Relaxed structures from a DFT study of an O vacancy in amorphous In-Ga-Zn oxide (In:Ga:Zn = 1:1:2)

They can include metastable forms and reference structures, such as a clean host or a free molecule. Learned potentials proposed many of the starting structures, and made any amorphous part.

A periodic cell (Ga18In18O89Zn36, charge +2), relaxed in HSE06:
161
Lattice="12.8108 0 0 0 12.8108 0 0 0 12.8108" pbc="T T T"
Ga 1.481 0.139 0.118
O 10.725 0.172 0.219
O 11.942 6.22 0.208
O 6.745 5.135 0.271
Ga 9.062 12.144 0.288
O 12.161 3.131 0.391
O 3.736 9.009 0.505
Ga 3.225 3.191 0.576
Zn 7.27 7.024 0.572
O 2.542 1.531 0.662
O 2.104 4.653 0.712
Zn 1.813 8.444 0.701
O 8.682 10.359 0.655
In 4.313 11.247 0.778
O 5.127 0.388 1.094
Ga 6.834 0.837 1.199
Ga 10.65 3.643 1.293
O 4.463 6.005 1.413
Ga 11.446 9.809 1.46
O 7.269 2.626 1.668
O 0.64 12.614 1.745
In 5.911 4.444 2.049
O 10.679 8.241 2.004
Zn 4.88 8.416 2.05
O 0.464 9.504 2.038
O 8.283 12.797 2.039
O 4.298 3.165 2.148
Ga 2.747 5.755 2.065
Zn 11.466 6.48 2.098
Zn 7.505 9.817 2.072
In 11.533 0.415 2.195
O 10.286 2.13 2.223
O 1.812 7.303 2.222
O 6.934 7.916 2.201
Zn 3.605 0.979 2.281
O 5.661 10.354 2.272
O 10.292 4.994 2.438
O 10.895 11.229 2.468
O 3.321 11.786 2.542
In 1.434 11.138 3.017
In 8.6 1.949 3.3
Zn 9.279 11.6 3.426
O 7.036 5.318 3.514
Ga 0.628 8.175 3.518
O 2.465 4.836 3.635
Zn 5.01 11.507 3.636
O 12.639 6.399 3.799
Zn 9.995 8.464 3.766
Zn 9.05 5.131 3.877
O 4.705 7.957 3.93
Zn 3.614 3.333 4.033
O 8.601 9.853 3.96
O 2.935 1.529 4.106
O 5.914 0.429 4.224
O 11.813 0.666 4.229
In 6.691 7.353 4.264
O 1.933 9.223 4.407
Ga 0.861 4.965 4.472
O 0.126 3.291 4.613
O 8.883 0.356 4.656
O 11.92 8.691 4.688
In 0.917 1.237 4.755
O 9.558 6.803 4.751
O 8.45 3.383 4.87
O 1.308 11.979 4.859
Ga 3.351 8.243 5.1
Zn 4.239 0.669 5.325
Zn 6.724 4.242 5.256
O 4.204 11.469 5.428
Ga 7.215 0.207 5.482
O 4.848 3.738 5.487
Zn 10.661 0.19 5.684
O 2.85 6.645 5.741
In 11.425 6.675 5.757
O 10.326 10.986 5.828
O 6.973 8.812 5.852
Ga 8.515 10.11 5.878
Zn 4.418 5.619 6.028
O 6.323 6.076 5.997
Ga 11.673 9.777 6.192
In 2.299 10.823 6.223
O 0.426 5.374 6.26
Zn 5.508 10.333 6.335
O 7.255 11.404 6.347
In 12.264 3.271 6.606
O 3.645 9.209 6.701
O 7.168 1.423 6.834
O 0.854 1.639 6.793
Zn 8.772 2.565 6.786
O 10.604 1.834 6.922
O 0.358 10.344 7.077
O 4.118 1.246 7.168
O 10.904 5.188 7.227
Zn 6.958 7.43 7.236
O 11.117 8.238 7.188
Zn 1.93 6.103 7.328
Zn 4.264 3.202 7.402
O 8.87 9.76 7.729
O 3.583 4.987 7.8
Zn 2.25 1.074 7.973
O 8.12 3.876 8.113
Zn 9.26 5.355 8.193
O 5.399 10.781 8.332
O 2.253 11.842 8.273
In 5.867 0.863 8.367
O 8.485 7.088 8.503
Ga 9.846 8.412 8.508
Zn 4.367 9.004 8.506
Ga 0.455 11.333 8.621
Zn 11.43 1.446 8.72
O 5.624 7.584 8.685
O 12.437 3.311 8.753
In 7.449 10.767 8.799
O 0.934 6.732 8.883
O 5.456 2.841 9.02
In 12.142 5.385 8.994
Zn 4.61 5.926 9.096
O 11.905 12.442 9.054
Zn 3.869 11.551 9.444
O 2.546 2.186 9.514
Ga 6.942 3.772 9.523
O 7.376 12.697 9.502
Zn 1.226 3.339 9.887
O 10.342 5.251 10.06
O 4.737 0.321 10.161
O 6.26 5.375 10.17
In 7.158 7.355 10.244
O 10.58 8.402 10.208
O 0.342 10.425 10.246
O 7.69 9.367 10.285
O 3.645 9.604 10.252
O 10.453 1.712 10.446
Zn 4.163 2.228 10.523
Zn 8.765 0.71 10.608
Zn 9.765 3.476 10.647
Ga 1.71 6.581 10.587
O 3.492 6.33 10.676
O 7.869 2.873 10.833
O 0.72 4.967 10.804
Zn 12.297 8.779 11.013
O 9.546 11.613 11.117
Zn 1.993 10.108 11.188
In 11.638 11.821 11.155
Zn 6.193 12.357 11.234
O 0.271 0.47 11.611
O 1.229 8.092 11.627
In 9.275 9.506 11.643
Ga 4.762 9.101 11.706
O 5.798 7.595 11.894
O 4.345 3.516 11.972
In 10.226 6.125 11.97
O 8.614 7.365 12.003
O 5.562 10.724 12.001
Zn 11.645 1.703 12.069
In 4.873 5.587 12.065
O 7.615 0.379 12.337
O 11.411 9.926 12.415
O 2.475 11.459 12.469
O 9.623 4.158 12.592
Zn 7.755 3.524 12.665
Zn 0.346 4.714 12.741

A periodic cell (Ga18In18O89Zn36, charge +2), relaxed in r2SCAN:
161
Lattice="12.8108 0 0 0 12.8108 0 0 0 12.8108" pbc="T T T"
O 6.813 5.211 0.239
Ga 3.209 3.236 0.494
Zn 7.282 7.106 0.517
O 3.886 9.104 0.501
O 2.552 1.564 0.576
Ga 9.069 12.109 0.566
O 2.042 4.682 0.686
Zn 1.974 8.578 0.723
O 8.696 10.328 0.661
In 4.476 11.313 0.745
O 11.631 5.439 0.818
O 11.81 2.276 1.044
O 5.284 0.449 1.081
Ga 10.797 3.739 1.226
Ga 6.981 0.975 1.333
O 4.498 5.948 1.403
Ga 11.514 9.727 1.368
O 0.696 12.479 1.493
O 7.29 2.75 1.624
In 11.629 0.354 1.872
O 10.793 8.117 1.918
In 5.946 4.381 1.992
Ga 2.776 5.777 2.028
O 0.525 9.502 1.972
O 8.625 0.345 2.11
O 4.274 3.126 2.062
Zn 4.995 8.574 2.053
Zn 3.692 1.014 2.177
O 1.902 7.356 2.191
O 6.973 7.921 2.19
Zn 7.649 9.809 2.218
O 5.817 10.45 2.311
O 10.923 11.21 2.303
Zn 11.448 6.387 2.538
O 3.408 11.817 2.476
O 9.987 3.723 2.83
In 1.52 11.157 2.889
O 7.077 5.19 3.518
Ga 0.733 8.215 3.488
In 9.297 1.906 3.561
O 2.58 4.857 3.612
Zn 10.119 8.407 3.729
Zn 5.056 11.541 3.675
O 11.396 0.987 3.902
Zn 3.604 3.263 3.925
O 0.045 6.421 3.906
O 4.755 8.053 3.905
Zn 9.852 11.479 3.862
O 2.808 1.507 3.954
Zn 8.996 4.903 4.006
O 8.809 9.797 3.957
O 5.835 0.531 4.158
O 10.131 6.441 4.243
In 6.615 7.141 4.178
O 2.008 9.323 4.365
In 0.76 1.302 4.546
O 0.167 3.395 4.621
Ga 1.074 5.018 4.593
O 11.99 8.738 4.565
O 0.954 12.005 4.665
O 8.929 0.242 4.78
O 8.404 3.274 5.062
Ga 3.421 8.323 5.1
Zn 4.179 0.831 5.245
Zn 6.624 4.037 5.247
Ga 7.17 0.134 5.349
O 3.981 11.645 5.345
O 4.749 3.602 5.44
O 2.825 6.709 5.649
O 7.492 8.206 5.718
O 6.902 11.129 5.706
O 10.617 11.166 5.703
Zn 10.747 0.261 5.83
Ga 8.228 9.867 5.786
Zn 4.286 5.503 5.926
In 11.564 6.576 5.864
O 6.179 5.884 5.962
Ga 11.737 9.79 6.08
In 2.158 10.93 6.071
O 0.568 5.374 6.38
O 0.742 1.487 6.615
In 12.311 3.289 6.635
Zn 5.185 10.693 6.564
O 3.716 9.334 6.67
O 7.185 1.164 6.859
O 10.568 1.87 6.874
Zn 8.651 2.463 6.897
O 10.965 8.278 6.976
O 4.042 1.259 7.111
O 0.406 10.247 7.054
Zn 6.784 7.239 7.213
O 11.036 5.121 7.384
Zn 1.996 6.248 7.375
Zn 4.121 3.167 7.451
O 8.781 9.914 7.603
O 3.538 4.97 7.744
Zn 2.181 1.067 7.832
Zn 9.326 5.347 8.242
O 2.272 11.844 8.201
O 8.237 3.785 8.286
O 5.6 11.317 8.327
In 5.779 0.743 8.36
O 8.46 7.069 8.425
Ga 9.747 8.481 8.379
Zn 3.767 8.577 8.491
O 5.481 7.571 8.622
Ga 0.498 11.321 8.56
Zn 11.281 1.378 8.654
O 12.506 2.988 8.694
O 2.066 7.568 8.739
O 11.912 12.426 8.919
O 5.414 2.805 8.953
Zn 4.512 5.865 9.109
In 7.685 10.954 9.058
O 2.494 2.186 9.381
Ga 6.872 3.716 9.539
In 12.128 4.81 9.517
Zn 3.923 11.541 9.458
O 7.363 0.081 9.648
O 10.587 8.512 10.021
O 6.215 5.359 10.123
In 7.106 7.324 10.134
O 10.173 5.175 10.153
O 3.73 9.653 10.195
O 0.358 10.48 10.209
O 4.647 0.367 10.258
Zn 0.895 2.277 10.272
O 7.667 9.296 10.251
O 10.389 1.659 10.406
Zn 4.082 2.259 10.458
Ga 1.872 7.061 10.493
Zn 9.552 3.373 10.569
O 9.506 11.417 10.609
Zn 8.821 0.59 10.774
O 0.243 6.169 10.784
O 3.459 6.233 10.763
O 7.712 2.832 10.911
Zn 12.309 8.777 10.884
In 11.566 11.816 10.989
Zn 2.048 10.23 11.146
O 12.605 3.519 11.308
Zn 6.158 12.572 11.329
O 0.322 0.591 11.425
Ga 4.882 9.186 11.638
In 9.301 9.485 11.586
O 1.348 8.419 11.692
O 4.346 3.532 11.908
O 5.845 7.628 11.852
O 5.7 10.787 11.949
Zn 11.633 1.855 11.973
O 8.715 7.374 12.016
In 4.929 5.597 12.064
In 10.198 5.996 12.086
O 11.393 9.86 12.332
O 2.656 11.576 12.334
O 7.71 0.297 12.47
Zn 0.481 4.892 12.453
O 9.639 4.008 12.609
Ga 1.565 0.177 12.746
Zn 7.724 3.508 12.69
O 10.682 12.783 12.759

A periodic cell (Ga18In18O89Zn36, charge +2), relaxed in HSE06:
161
Lattice="12.8108 0 0 0 12.8108 0 0 0 12.8108" pbc="T T T"
O 6.787 5.241 0.23
Ga 3.202 3.245 0.494
Zn 7.261 7.132 0.5
O 3.882 9.114 0.508
O 2.566 1.565 0.561
Ga 9.087 12.119 0.598
O 2.012 4.666 0.692
Zn 1.97 8.578 0.722
O 8.695 10.343 0.656
In 4.479 11.324 0.749
O 11.582 5.431 0.808
O 5.3 0.434 1.11
O 11.782 2.274 1.05
Ga 10.763 3.728 1.222
Ga 6.991 0.994 1.309
O 4.465 5.922 1.382
Ga 11.518 9.734 1.377
O 0.709 12.498 1.522
O 7.227 2.774 1.558
In 11.643 0.357 1.874
O 10.808 8.134 1.947
In 5.926 4.391 1.97
Ga 2.748 5.769 2.02
O 0.528 9.52 1.988
O 8.631 0.401 2.104
O 4.259 3.14 2.063
Zn 5 8.616 2.072
Zn 3.69 1.024 2.173
O 1.875 7.348 2.176
O 6.966 7.927 2.191
Zn 7.659 9.809 2.219
O 5.825 10.465 2.312
O 10.909 11.225 2.288
Zn 11.444 6.39 2.528
O 3.408 11.817 2.47
O 9.964 3.696 2.826
In 1.532 11.164 2.9
O 7.058 5.189 3.497
Ga 0.73 8.216 3.488
In 9.337 1.884 3.593
O 2.548 4.86 3.609
Zn 5.064 11.575 3.666
Zn 10.13 8.387 3.758
O 11.411 0.978 3.899
Zn 3.581 3.273 3.917
O 0.033 6.421 3.891
O 4.75 8.057 3.909
Zn 9.911 11.451 3.902
O 2.804 1.511 3.962
Zn 8.983 4.887 3.991
O 8.831 9.793 3.977
O 5.848 0.533 4.196
In 6.591 7.128 4.163
O 10.131 6.421 4.266
O 2.007 9.319 4.363
In 0.772 1.299 4.565
O 0.151 3.381 4.636
Ga 1.035 5.008 4.572
O 12.003 8.721 4.591
O 0.976 12.01 4.669
O 8.948 0.222 4.788
O 8.396 3.253 5.048
Ga 3.419 8.329 5.102
Zn 6.617 4.032 5.222
Zn 4.179 0.829 5.255
O 3.965 11.646 5.337
Ga 7.192 0.122 5.364
O 4.742 3.594 5.427
O 2.845 6.716 5.65
O 7.475 8.184 5.692
O 6.898 11.12 5.703
O 10.682 11.174 5.721
Ga 8.195 9.841 5.774
Zn 10.762 0.264 5.852
Zn 4.287 5.494 5.928
O 6.178 5.874 5.938
In 11.557 6.568 5.876
Ga 11.759 9.773 6.102
In 2.159 10.929 6.074
O 0.556 5.385 6.357
O 0.761 1.506 6.619
In 12.324 3.29 6.649
Zn 5.17 10.712 6.556
O 3.705 9.346 6.665
O 7.217 1.134 6.882
O 10.58 1.88 6.882
Zn 8.654 2.47 6.892
O 10.97 8.27 6.987
O 4.063 1.252 7.125
O 0.424 10.243 7.068
Zn 6.796 7.208 7.197
Zn 4.155 3.166 7.434
O 11.055 5.132 7.411
Zn 2.002 6.239 7.353
O 8.772 9.901 7.582
O 3.543 4.963 7.739
Zn 2.201 1.071 7.845
O 8.209 3.825 8.237
O 2.275 11.846 8.2
Zn 9.339 5.353 8.258
O 5.608 11.323 8.316
In 5.804 0.75 8.372
O 8.457 7.076 8.43
Ga 9.745 8.483 8.382
Zn 3.757 8.583 8.486
O 5.479 7.576 8.596
Ga 0.51 11.322 8.566
Zn 11.291 1.384 8.663
O 12.515 3 8.697
O 2.075 7.549 8.734
O 5.427 2.808 8.944
O 11.943 12.439 8.935
In 7.666 10.931 9.023
Zn 4.498 5.875 9.108
O 2.492 2.168 9.409
Ga 6.872 3.748 9.508
In 12.117 4.798 9.534
Zn 3.937 11.555 9.45
O 7.383 0.04 9.643
O 10.586 8.523 10.017
O 6.214 5.383 10.107
In 7.073 7.354 10.107
O 10.174 5.157 10.172
O 7.687 9.302 10.239
O 3.729 9.666 10.194
O 0.361 10.487 10.214
O 4.681 0.372 10.251
Zn 0.892 2.271 10.288
O 10.385 1.649 10.409
Zn 4.096 2.264 10.453
Ga 1.869 7.053 10.484
Zn 9.546 3.351 10.596
O 9.551 11.397 10.601
Zn 8.854 0.522 10.768
O 0.265 6.138 10.769
O 3.462 6.247 10.764
O 7.696 2.864 10.876
Zn 12.305 8.791 10.884
In 11.585 11.814 10.995
Zn 2.049 10.225 11.151
O 12.586 3.506 11.311
Zn 6.185 12.554 11.323
O 0.325 0.579 11.449
Ga 4.861 9.197 11.648
In 9.31 9.494 11.584
O 1.346 8.408 11.683
O 5.835 7.646 11.83
O 4.331 3.55 11.908
Zn 11.633 1.836 11.981
O 8.729 7.396 12.036
O 5.682 10.79 11.956
In 4.918 5.606 12.055
In 10.145 5.975 12.093
O 11.397 9.854 12.344
O 2.65 11.568 12.35
O 7.73 0.29 12.47
Zn 0.454 4.885 12.454
Zn 7.675 3.533 12.649
O 9.605 4.003 12.614
Ga 1.571 0.172 12.765
O 10.695 12.773 12.766

A periodic cell (Ga18In18O89Zn36), relaxed in r2SCAN:
161
Lattice="12.8108 0 0 0 12.8108 0 0 0 12.8108" pbc="T T T"
O 10.607 0.219 0.012
Zn 0.231 4.288 0.093
Ga 1.479 0.118 0.158
O 6.796 5.185 0.286
O 11.921 5.867 0.298
Ga 3.224 3.215 0.551
Zn 7.386 7.062 0.562
O 3.902 9.098 0.57
O 8.704 10.356 0.61
O 2.418 1.599 0.668
O 2.017 4.611 0.692
Ga 9.085 12.157 0.67
Zn 1.97 8.602 0.794
In 4.364 11.306 0.801
O 5.03 0.507 0.938
O 12.046 2.69 0.915
Ga 6.761 0.888 0.986
O 4.404 5.923 1.383
Ga 11.503 9.919 1.422
Ga 10.49 3.567 1.492
O 7.138 2.652 1.565
O 0.555 12.525 1.681
O 10.811 8.279 1.932
In 11.57 0.73 1.99
In 5.874 4.433 2.018
Ga 2.666 5.776 2.001
Zn 11.472 6.431 2.079
Zn 5.047 8.531 2.084
O 0.485 9.623 2.106
O 7.982 12.777 2.079
O 4.24 3.121 2.162
O 7.036 7.985 2.172
Zn 7.6 9.968 2.167
O 10.743 11.449 2.229
Zn 3.587 1.071 2.275
O 1.867 7.393 2.252
O 5.738 10.488 2.322
O 9.945 2.069 2.398
O 10.287 4.976 2.607
O 3.361 11.904 2.579
In 1.459 11.261 3.092
In 8.145 1.766 3.321
O 7.015 5.258 3.504
Ga 0.637 8.234 3.515
O 2.399 4.868 3.578
Zn 9.889 8.446 3.566
O 12.641 6.422 3.749
Zn 5.11 11.623 3.681
O 4.859 7.974 3.913
O 8.641 9.9 3.894
Zn 9.9 11.479 3.943
Zn 3.536 3.403 4.025
Zn 9.037 4.999 4.04
O 11.97 0.828 4.061
O 6.107 0.63 4.25
O 2.914 1.58 4.162
In 6.898 7.308 4.261
O 2.007 9.306 4.4
Ga 0.95 5.169 4.63
O 9.278 6.913 4.598
O 11.924 8.697 4.628
O 9.007 0.349 4.71
O 8.297 3.283 4.9
In 0.944 1.371 5
O 0.335 3.451 5.009
Ga 3.461 8.282 5.015
O 1.307 12.087 4.959
Zn 6.612 4.216 5.217
Zn 4.345 0.829 5.313
Zn 10.66 1.197 5.297
O 4.3 11.629 5.431
O 4.763 3.724 5.486
Ga 7.349 0.173 5.572
O 2.853 6.686 5.612
In 11.282 6.711 5.611
O 10.3 10.774 5.744
O 7.057 8.727 5.874
Ga 8.515 9.971 5.885
Zn 4.401 5.649 6.038
O 6.314 6.024 6.018
Ga 11.702 9.691 6.192
In 2.394 10.854 6.195
O 7.285 11.32 6.239
O 0.384 5.785 6.33
O 10.498 4.994 6.521
Zn 5.519 10.411 6.468
O 3.825 9.273 6.623
Zn 8.625 2.699 6.837
O 7.167 1.386 6.911
O 10.53 2.101 6.947
In 12.259 3.698 6.911
O 0.424 10.241 7.023
O 0.543 1.585 7.1
O 4.005 1.299 7.158
O 11.072 8.177 7.152
Zn 1.924 6.408 7.331
Zn 6.889 7.396 7.275
Zn 4.161 3.232 7.44
O 3.527 5.025 7.748
O 8.867 9.75 7.778
Zn 2.193 1.03 7.99
Zn 9.454 5.378 8.08
Zn 11.419 1.138 8.343
O 5.54 11.232 8.299
O 2.317 11.78 8.254
In 5.786 0.725 8.36
O 8.269 3.842 8.369
O 8.495 7.025 8.487
Ga 9.844 8.377 8.515
Zn 3.904 8.641 8.519
Ga 0.543 11.178 8.592
O 2.264 7.625 8.741
O 5.557 7.599 8.699
In 7.593 10.837 8.947
O 5.405 2.805 8.976
O 12.078 12.383 9.045
Zn 4.481 5.938 9.125
O 2.488 2.149 9.533
In 12.466 4.716 9.492
Zn 3.953 11.491 9.47
Ga 6.839 3.754 9.569
O 7.416 12.795 9.559
O 10.354 5.056 9.929
Zn 9.511 3.308 10.13
O 4.692 0.335 10.236
O 10.47 1.647 10.17
O 6.172 5.371 10.165
In 7.165 7.306 10.226
O 10.566 8.422 10.194
O 0.38 10.328 10.219
O 3.767 9.659 10.275
O 0.138 6.511 10.38
O 7.587 9.336 10.364
Zn 4.15 2.237 10.513
Ga 1.886 7.065 10.475
Zn 1.056 1.977 10.622
O 9.628 11.4 10.638
Zn 8.946 0.486 10.658
O 3.421 6.151 10.782
O 7.751 2.876 10.892
Zn 12.363 8.561 10.947
In 11.639 11.755 11.096
O 12.73 3.419 11.155
Zn 2.05 10.181 11.194
Zn 6.238 12.421 11.208
O 0.26 0.518 11.626
In 9.312 9.491 11.607
Ga 4.92 9.173 11.712
In 10.32 5.92 11.843
O 1.437 8.377 11.774
Zn 11.425 1.953 11.94
O 5.842 7.601 11.916
O 4.398 3.475 11.99
O 8.71 7.248 11.95
O 5.663 10.803 12.047
In 4.913 5.59 12.079
O 7.743 0.298 12.314
O 11.482 9.941 12.381
O 2.528 11.516 12.473
O 9.733 3.973 12.632
Zn 7.828 3.586 12.66

A periodic cell (Ga18In18O89Zn36), relaxed in HSE06:
161
Lattice="12.8108 0 0 0 12.8108 0 0 0 12.8108" pbc="T T T"
O 10.605 0.206 0.014
Zn 0.217 4.288 0.083
Ga 1.483 0.116 0.161
O 6.774 5.182 0.292
O 11.893 5.855 0.284
Zn 7.367 7.062 0.547
O 2.434 1.596 0.643
Ga 3.215 3.226 0.555
O 3.9 9.106 0.567
O 8.702 10.353 0.598
O 1.992 4.596 0.722
Ga 9.105 12.142 0.709
Zn 1.974 8.588 0.779
In 4.359 11.31 0.794
O 12.042 2.68 0.915
O 5.045 0.493 0.956
Ga 6.771 0.874 1.027
O 4.383 5.893 1.377
Ga 11.51 9.913 1.422
Ga 10.484 3.544 1.476
O 7.132 2.642 1.594
O 0.56 12.54 1.684
O 10.828 8.281 1.937
In 11.573 0.725 1.991
In 5.862 4.431 2.013
Ga 2.651 5.772 2.011
Zn 11.458 6.423 2.076
Zn 5.053 8.577 2.1
O 0.486 9.631 2.117
O 7.998 12.776 2.107
O 4.235 3.13 2.158
O 1.859 7.392 2.242
O 7.023 7.974 2.168
Zn 7.604 9.95 2.168
O 10.738 11.45 2.212
Zn 3.577 1.073 2.26
O 5.743 10.51 2.313
O 9.942 2.048 2.376
O 10.278 4.952 2.572
O 3.35 11.901 2.557
In 1.461 11.263 3.076
In 8.169 1.768 3.333
O 7.011 5.251 3.488
Ga 0.644 8.234 3.519
O 2.39 4.891 3.605
Zn 9.919 8.426 3.586
O 12.636 6.427 3.732
Zn 5.108 11.657 3.666
O 4.875 8.021 3.929
O 8.671 9.885 3.86
Zn 9.882 11.472 3.929
Zn 3.521 3.411 4.014
Zn 9.05 4.988 4.02
O 11.958 0.823 4.052
O 2.898 1.589 4.145
In 6.878 7.281 4.24
O 6.104 0.648 4.26
O 2.013 9.306 4.403
Ga 0.886 5.132 4.588
O 9.385 6.856 4.585
O 9.006 0.346 4.718
O 11.949 8.683 4.651
O 8.299 3.276 4.9
O 1.278 12.084 4.925
In 0.936 1.374 4.96
O 0.252 3.44 4.958
Ga 3.48 8.317 5.032
Zn 6.61 4.209 5.199
Zn 4.334 0.862 5.313
Zn 10.669 1.16 5.318
O 4.228 11.671 5.394
O 4.763 3.708 5.47
Ga 7.345 0.153 5.562
O 2.914 6.729 5.642
In 11.298 6.695 5.646
O 10.283 10.756 5.734
O 7.222 8.593 5.832
Ga 8.508 9.949 5.863
Zn 4.409 5.633 6.04
O 6.316 6 6.003
O 7.21 11.256 6.091
Ga 11.691 9.688 6.192
In 2.347 10.871 6.175
O 0.408 5.765 6.301
Zn 5.427 10.554 6.498
O 10.549 4.987 6.587
O 3.82 9.336 6.63
Zn 8.633 2.692 6.849
O 7.222 1.322 6.939
In 12.296 3.664 6.916
O 0.635 1.641 7.025
O 10.537 2.071 6.963
O 0.394 10.281 7.025
O 4.056 1.298 7.173
O 11.051 8.189 7.155
Zn 1.945 6.39 7.31
Zn 6.91 7.358 7.265
Zn 4.188 3.231 7.436
O 3.546 5.015 7.752
O 8.84 9.79 7.782
Zn 2.223 1.052 7.97
Zn 9.47 5.375 8.117
O 2.312 11.791 8.239
O 5.576 11.282 8.318
In 5.822 0.75 8.392
Zn 11.272 1.13 8.435
O 8.268 3.845 8.377
O 8.504 7.032 8.511
Ga 9.82 8.409 8.511
Zn 3.908 8.646 8.508
Ga 0.54 11.214 8.59
O 2.291 7.604 8.732
O 5.567 7.604 8.681
O 5.424 2.816 8.979
In 7.599 10.84 8.996
Zn 4.474 5.952 9.132
O 12.1 12.431 9.069
O 2.489 2.132 9.541
In 12.457 4.706 9.496
Zn 3.959 11.522 9.464
Ga 6.84 3.78 9.575
O 7.429 12.788 9.595
O 10.36 5.048 9.963
O 4.708 0.354 10.241
O 10.429 1.651 10.212
Zn 9.486 3.32 10.189
O 6.174 5.39 10.168
In 7.155 7.319 10.22
O 10.56 8.459 10.18
O 0.378 10.345 10.204
O 0.154 6.505 10.35
O 3.772 9.681 10.262
O 7.601 9.334 10.38
Zn 4.149 2.255 10.508
Ga 1.891 7.062 10.46
Zn 1.049 1.965 10.615
O 9.653 11.389 10.634
Zn 8.945 0.456 10.723
O 3.421 6.156 10.792
O 7.719 2.896 10.907
Zn 12.364 8.557 10.914
O 12.732 3.409 11.149
In 11.652 11.739 11.105
Zn 2.047 10.18 11.183
Zn 6.232 12.442 11.24
O 0.26 0.505 11.633
In 9.325 9.493 11.61
Ga 4.905 9.181 11.711
O 1.44 8.377 11.754
In 10.283 5.897 11.867
O 8.708 7.242 11.947
O 5.829 7.609 11.901
Zn 11.447 1.927 11.951
O 4.377 3.496 11.991
O 5.643 10.809 12.041
In 4.906 5.595 12.08
O 7.742 0.292 12.354
O 11.491 9.944 12.383
O 2.523 11.514 12.471
O 9.709 3.955 12.629
Zn 7.802 3.574 12.683

A periodic cell (Ga18In18O89Zn36), relaxed in r2SCAN:
161
Lattice="12.8108 0 0 0 12.8108 0 0 0 12.8108" pbc="T T T"
Ga 1.479 0.118 0.147
Zn 0.25 4.285 0.082
O 6.793 5.175 0.277
O 11.944 5.865 0.296
O 3.877 9.064 0.519
Ga 3.229 3.193 0.553
Zn 7.42 7.038 0.551
O 8.688 10.334 0.612
O 2.425 1.579 0.704
O 2.039 4.608 0.691
Ga 9.098 12.129 0.737
Zn 1.947 8.581 0.76
In 4.347 11.274 0.77
O 12.042 2.699 0.916
O 5.031 0.47 0.974
Ga 6.764 0.858 1.056
O 4.425 6.001 1.402
Ga 11.475 9.909 1.412
Ga 10.475 3.571 1.477
O 7.138 2.644 1.568
O 0.515 12.502 1.639
O 10.782 8.273 1.919
In 11.555 0.744 1.981
In 5.89 4.445 2.02
Ga 2.679 5.779 1.998
Zn 5.016 8.372 1.996
O 4.258 3.152 2.144
Zn 11.464 6.435 2.069
O 0.451 9.603 2.098
O 7.997 12.757 2.135
O 1.869 7.395 2.238
O 7.025 7.942 2.158
Zn 7.574 9.922 2.162
O 10.703 11.452 2.202
Zn 3.613 1.019 2.285
O 5.7 10.416 2.271
O 9.926 2.076 2.387
O 3.304 11.821 2.545
O 10.262 4.991 2.574
In 1.388 11.25 3.071
In 8.135 1.797 3.365
O 7.024 5.264 3.508
Ga 0.642 8.222 3.511
O 2.419 4.878 3.582
Zn 9.911 8.442 3.586
O 12.638 6.419 3.73
Zn 4.874 11.227 3.695
O 4.87 8.044 3.903
O 8.632 9.877 3.873
Zn 9.842 11.491 3.92
O 12.011 0.812 4.032
Zn 3.57 3.41 4.005
Zn 9.059 5.013 4.047
O 2.984 1.569 4.124
O 6.264 0.913 4.311
In 6.895 7.316 4.261
O 2.003 9.301 4.4
Ga 0.926 5.138 4.583
O 9.311 6.908 4.62
O 11.934 8.685 4.63
O 9.073 0.368 4.725
In 1.002 1.384 4.932
O 8.349 3.334 4.936
O 0.284 3.439 4.921
O 1.33 12.09 4.929
Ga 3.469 8.294 5.018
Zn 4.49 0.868 5.244
Zn 6.635 4.213 5.219
Zn 10.732 1.176 5.305
O 4.33 11.659 5.408
O 4.781 3.736 5.477
Ga 7.414 0.22 5.597
O 2.899 6.702 5.627
In 11.302 6.695 5.633
O 10.292 10.759 5.716
O 7.07 8.722 5.878
Ga 8.509 9.978 5.874
Zn 4.426 5.649 6.046
O 6.333 6.029 6.015
O 7.272 11.331 6.142
Ga 11.699 9.693 6.184
In 2.39 10.873 6.189
O 0.417 5.75 6.3
Zn 5.545 10.434 6.495
O 10.551 4.979 6.562
O 3.834 9.314 6.616
Zn 8.68 2.743 6.848
In 12.328 3.644 6.896
O 7.31 1.352 7.013
O 0.687 1.652 6.999
O 10.581 2.093 6.952
O 0.406 10.289 7.013
O 4.092 1.281 7.114
O 11.085 8.182 7.156
Zn 1.943 6.373 7.318
Zn 6.902 7.395 7.277
Zn 4.19 3.219 7.419
O 3.541 5.007 7.748
O 8.866 9.774 7.775
Zn 2.268 1.046 7.933
Zn 9.485 5.385 8.096
O 2.331 11.794 8.235
O 5.596 11.247 8.308
In 5.832 0.73 8.373
Zn 11.236 1.133 8.438
O 8.292 3.86 8.395
O 8.507 7.03 8.486
Ga 9.843 8.392 8.506
Zn 3.901 8.63 8.495
Ga 0.543 11.231 8.578
O 2.264 7.612 8.718
O 5.556 7.593 8.692
O 5.417 2.809 8.97
In 7.659 10.865 9.014
Zn 4.487 5.929 9.124
O 12.102 12.454 9.057
O 2.503 2.144 9.502
In 12.49 4.694 9.473
Zn 3.984 11.494 9.454
O 7.418 -0.001 9.622
Ga 6.849 3.752 9.573
O 10.386 5.053 9.932
O 4.692 0.342 10.235
O 10.43 1.655 10.219
Zn 9.502 3.34 10.197
O 6.176 5.367 10.166
In 7.171 7.296 10.22
O 10.57 8.423 10.185
O 3.761 9.659 10.24
O 0.367 10.36 10.194
O 0.141 6.493 10.366
O 7.598 9.321 10.373
Zn 4.153 2.246 10.496
Ga 1.882 7.061 10.453
Zn 1.057 1.951 10.568
O 9.618 11.389 10.597
Zn 8.923 0.496 10.758
O 3.426 6.169 10.781
O 7.736 2.86 10.906
Zn 12.363 8.577 10.914
O 12.754 3.403 11.148
In 11.627 11.762 11.096
Zn 2.047 10.188 11.158
Zn 6.22 12.439 11.241
O 0.256 0.529 11.62
In 9.316 9.483 11.613
O 1.416 8.389 11.738
Ga 4.911 9.156 11.677
In 10.354 5.93 11.833
Zn 11.454 1.952 11.947
O 8.729 7.237 11.942
O 5.849 7.595 11.909
O 4.385 3.479 11.981
O 5.646 10.789 12.018
In 4.913 5.591 12.078
O 7.725 0.271 12.373
O 11.469 9.947 12.37
O 2.525 11.524 12.436
O 9.729 3.978 12.608
Zn 7.821 3.557 12.678
O 10.584 0.211 12.805
